Relaxed structures from a DFT study of interstitial F in amorphous In-Ga-Zn oxide (In:Ga:Zn = 4:1:1)

They can include metastable forms and reference structures, such as a clean host or a free molecule. Learned potentials proposed many of the starting structures, and made any amorphous part.

A periodic cell (FGa12In48O102Zn12, charge -1), relaxed in r2SCAN:
175
Lattice="13.1759 0 0 0 13.1759 0 0 0 13.1759" pbc="T T T"
O 1.45 6.72 0.099
In 7.95 10.335 0.054
O 3.998 11.385 0.235
In 10.598 12.604 0.196
O 2.629 1.509 0.346
O 0.821 9.393 0.445
O 6.232 8.859 0.533
In 7.511 7.176 0.614
O 9.049 5.798 0.701
O 5.103 0.74 0.791
O 11.823 1.219 0.77
O 1.263 12.475 0.84
O 12.007 4.76 0.94
O 11.953 7.319 0.98
O 8.929 8.806 1.038
In 10.937 9.14 1.051
O 6.533 11.485 1.129
O 8.04 1.267 1.183
O 11.742 11.11 1.184
O 0.922 3.096 1.26
Ga 0.385 10.986 1.397
O 9.132 11.826 1.449
O 4.364 3.419 1.473
In 3.259 12.908 1.52
O 3.696 6.405 1.613
O 3.242 9.292 1.569
In 6.134 2.224 1.847
Ga 2.628 2.718 1.916
In 2.04 7.735 1.896
In 5.115 10.076 1.895
In 12.234 2.966 2.214
Zn 7.44 12.734 2.238
Ga 12.26 6.066 2.405
Zn 9.095 2.05 2.593
In 8.839 5.119 2.643
O 7.094 6.406 2.656
O 7.523 3.405 2.853
O 10.275 3.502 2.852
In 4.395 5.097 2.98
O 3.053 1.244 3.087
O 0.664 6.87 3.084
O 0.912 10.717 3.145
O 4.104 11.665 3.137
O 10.978 9.553 3.231
In 9.87 11.34 3.298
O 2.553 3.958 3.401
O 10.613 6.325 3.362
O 6.399 0.75 3.559
O 12.698 4.601 3.691
O 5.711 8.963 3.716
O 9.536 0.58 3.773
O 12.428 1.729 3.857
Ga 6.983 7.584 4.026
O 7.93 11.515 4.022
Zn 2.627 10.759 4.117
In 1.444 5.486 4.46
In 10.283 8.038 4.506
O 8.349 8.731 4.469
In 12.655 10.283 4.542
O 11.436 11.982 4.511
Ga 11.189 0.613 4.622
O 5.2 4.055 4.563
Zn 10.808 4.557 4.561
O 3.666 6.286 4.726
In 4.719 13.039 4.656
O 2.51 8.966 4.812
In 2.689 2.374 4.859
In 7.142 3.479 4.913
O 8.826 4.863 4.883
Zn 4.254 8.185 4.935
In 7.931 0.165 5.19
O 12.235 8.34 5.316
In 6.906 10.213 5.297
O 1.185 1.136 5.738
In 12.911 2.68 5.704
O 6.665 6.872 5.74
O 4.305 1.573 5.847
O 3.227 11.798 5.807
O 1.487 3.834 5.879
O 6.219 12.238 5.997
O 7.852 1.992 6.106
O 11.205 1.565 6.218
O 11.769 4.476 6.307
In 4.841 5.261 6.332
O 1.1 6.46 6.331
O 5.202 9.405 6.312
O 0.453 10.653 6.386
O 10.004 7.179 6.521
In 1.512 8.595 6.552
In 8.328 5.761 6.746
In 12.215 6.835 6.742
O 9.239 12.685 6.71
O 6.706 4.368 6.909
In 1.695 12.748 6.897
O 10.375 10.037 7.173
O 7.854 9.675 7.262
Zn 3.964 10.581 7.268
Zn 1.774 4.86 7.535
Ga 4.102 2.046 7.645
In 6.258 8.097 7.616
Zn 12.203 10.077 7.649
O 3.769 3.888 7.734
O 4.622 6.817 7.652
Ga 9.373 8.539 7.693
Ga 9.018 11.259 7.836
Zn 6.046 12.759 7.866
In 10.45 0.758 7.976
In 7.539 2.775 8.036
O 9.267 4.329 8.033
Ga 11.109 4.368 8.028
O 0.031 8.345 8.104
O 2.799 9.142 8.197
O 2.864 0.898 8.313
O 5.795 1.494 8.353
O 8.034 7.133 8.435
O 11.842 5.964 8.571
O 12.422 0.793 8.688
O 4.621 11.687 8.749
O 1.457 11.812 8.705
O 7.507 11.87 8.943
O 1.272 3.718 9.102
O 2.082 6.176 9.117
O 8.937 1.574 9.171
O 10.193 11.99 9.235
O 11.308 3.218 9.423
In 3.718 7.513 9.407
O 9.851 8.629 9.519
O 5.558 8.771 9.528
In 1.318 9.784 9.584
O 12.46 10.502 9.603
Zn 6.062 10.697 9.659
In 0.156 6.7 9.771
In 0.037 2.355 9.899
In 12.994 12.463 9.925
O 7.308 3.669 10.01
In 3.083 4.33 9.978
In 3.016 12.715 9.965
In 9.388 3.748 10.244
Ga 8.8 7.258 10.218
Zn 5.829 1.54 10.301
In 8.729 12.866 10.49
O 4.462 5.839 10.555
O 4.649 3.097 10.73
In 10.747 10.093 10.723
O 1.091 0.664 10.907
O 9.675 5.788 10.86
O 0.898 8.254 10.929
O 2.314 10.955 11
O 4.424 0.413 11.212
In 6.12 4.62 11.391
O 7.123 0.63 11.505
O 7.825 7.911 11.604
O 6.415 10.675 11.57
O 12.598 6.049 11.671
O 3.724 8.23 11.717
In 5.818 8.494 11.652
F 12.086 12.223 11.82
O 12.853 2.84 11.928
O 9.393 11.19 11.891
O 9.764 0.791 12.021
O 2.596 4.399 12.115
O 11.472 8.792 12.167
O 9.397 3.307 12.296
Zn 11.037 2.317 12.467
In 5.618 12.406 12.532
Ga 8.097 1.919 12.604
In 4.291 2.268 12.601
Ga 0.007 7.889 12.58
In 10.739 5.895 12.725
In 3.624 6.245 12.68
O 5.883 6.197 12.722
In 2.728 9.885 12.706
O 6.48 2.993 12.831
In 0.639 4.641 12.877
In 0.639 1.101 12.999

A periodic cell (FGa12In48O102Zn12, charge -1), relaxed in HSE06:
175
Lattice="13.1759 0 0 0 13.1759 0 0 0 13.1759" pbc="T T T"
In 7.949 10.334 0.045
O 1.459 6.747 0.096
O 3.991 11.379 0.249
In 10.609 12.596 0.207
O 2.632 1.518 0.338
O 0.849 9.429 0.411
O 6.243 8.85 0.521
In 7.521 7.168 0.587
O 9.08 5.815 0.682
O 5.102 0.721 0.803
O 11.828 1.221 0.773
O 12.027 4.79 0.937
O 1.258 12.499 0.858
O 11.973 7.348 0.987
O 8.945 8.808 0.98
In 10.94 9.15 1.044
O 6.538 11.467 1.123
O 8.024 1.268 1.189
O 11.757 11.098 1.159
O 0.922 3.099 1.259
Ga 0.396 10.993 1.389
O 4.367 3.387 1.509
O 9.149 11.821 1.457
In 3.252 12.905 1.523
O 3.693 6.355 1.613
O 3.269 9.253 1.552
In 6.138 2.216 1.86
Ga 2.622 2.704 1.916
In 2.072 7.704 1.89
In 5.121 10.063 1.891
In 12.245 2.988 2.221
Zn 7.44 12.727 2.234
Ga 12.274 6.087 2.405
Zn 9.092 2.06 2.596
In 8.862 5.128 2.619
O 7.175 6.45 2.642
O 7.53 3.413 2.847
O 10.281 3.516 2.823
In 4.353 5.062 3.003
O 2.995 1.226 3.078
O 0.701 6.856 3.079
O 0.905 10.704 3.142
O 4.099 11.665 3.137
O 10.966 9.559 3.225
In 9.847 11.323 3.309
O 2.537 3.929 3.426
O 10.623 6.341 3.355
O 6.384 0.741 3.555
O 12.694 4.624 3.679
O 5.726 8.965 3.714
O 9.519 0.599 3.789
O 12.394 1.768 3.88
Ga 7.014 7.603 4.02
O 7.926 11.523 4.034
Zn 2.621 10.754 4.121
In 1.425 5.465 4.473
In 10.287 8.04 4.497
O 8.369 8.758 4.472
In 12.646 10.293 4.534
O 11.425 11.983 4.478
Ga 11.177 0.61 4.617
O 5.247 4.094 4.563
Zn 10.819 4.568 4.551
O 3.659 6.265 4.737
In 4.723 13.027 4.656
In 2.615 2.323 4.851
In 7.174 3.511 4.906
O 8.84 4.879 4.876
Zn 4.272 8.168 4.941
O 2.54 8.974 4.852
In 7.92 0.178 5.192
O 12.223 8.352 5.303
In 6.917 10.217 5.306
O 6.699 6.895 5.733
O 1.141 1.103 5.76
O 4.25 1.561 5.82
In 12.878 2.653 5.75
O 3.232 11.795 5.81
O 1.447 3.804 5.88
O 6.216 12.245 5.992
O 7.819 2.005 6.099
O 11.206 1.507 6.239
O 11.75 4.44 6.315
In 4.85 5.248 6.333
O 1.083 6.458 6.325
O 5.23 9.402 6.316
O 0.449 10.645 6.37
O 10.015 7.193 6.521
In 1.508 8.596 6.554
In 8.339 5.774 6.738
In 12.218 6.866 6.743
O 9.205 12.683 6.715
O 6.725 4.386 6.905
In 1.73 12.744 6.904
O 10.374 10.047 7.198
O 7.86 9.68 7.264
Zn 3.973 10.56 7.264
Zn 1.773 4.826 7.541
Ga 4.103 2.045 7.621
O 4.643 6.812 7.636
In 6.272 8.092 7.614
O 3.767 3.882 7.708
Ga 9.378 8.547 7.697
Zn 12.208 10.093 7.651
Ga 9.004 11.261 7.843
Zn 6.05 12.759 7.869
In 10.421 0.739 7.986
In 7.541 2.792 8.034
O 9.264 4.356 8.04
Ga 11.101 4.392 8.04
O 0.033 8.356 8.094
O 2.788 9.128 8.203
O 2.892 0.876 8.303
O 5.793 1.508 8.342
O 8.046 7.144 8.425
O 11.88 5.973 8.552
O 4.62 11.681 8.741
O 1.443 11.829 8.709
O 12.363 0.824 8.756
O 7.501 11.868 8.956
O 1.299 3.671 9.115
O 2.078 6.162 9.118
O 8.927 1.587 9.162
O 10.173 12.004 9.231
In 3.728 7.486 9.382
O 11.301 3.278 9.457
O 9.844 8.636 9.529
O 5.551 8.757 9.52
In 1.324 9.803 9.584
O 12.463 10.523 9.612
Zn 6.053 10.691 9.66
In 0.167 6.717 9.769
In 0.007 2.378 9.928
In 12.991 12.482 9.931
O 7.301 3.696 10.004
In 3.068 4.328 10.006
In 3.023 12.709 9.958
Ga 8.803 7.255 10.212
Zn 5.815 1.535 10.294
In 9.373 3.777 10.252
O 4.456 5.828 10.546
In 8.729 12.859 10.5
In 10.758 10.084 10.728
O 4.624 3.088 10.756
O 1.074 0.671 10.919
O 9.698 5.804 10.867
O 0.897 8.272 10.909
O 2.36 10.943 10.982
O 4.427 0.393 11.213
In 6.101 4.601 11.393
O 7.117 0.616 11.498
O 7.792 7.872 11.581
In 5.817 8.499 11.644
O 6.401 10.669 11.575
O 12.618 6.069 11.668
O 3.74 8.219 11.724
F 12.071 12.222 11.81
O 12.843 2.849 11.945
O 9.389 11.17 11.878
O 9.751 0.758 12.045
O 2.573 4.447 12.115
O 11.484 8.787 12.166
O 9.365 3.267 12.272
Zn 11.018 2.304 12.476
In 5.607 12.39 12.54
Ga 8.079 1.896 12.603
In 4.314 2.228 12.615
Ga 0.032 7.917 12.576
In 10.772 5.954 12.724
In 3.638 6.248 12.681
O 5.88 6.163 12.726
In 2.75 9.876 12.697
O 6.455 2.968 12.826
In 0.635 4.659 12.88
In 0.64 1.116 13.004
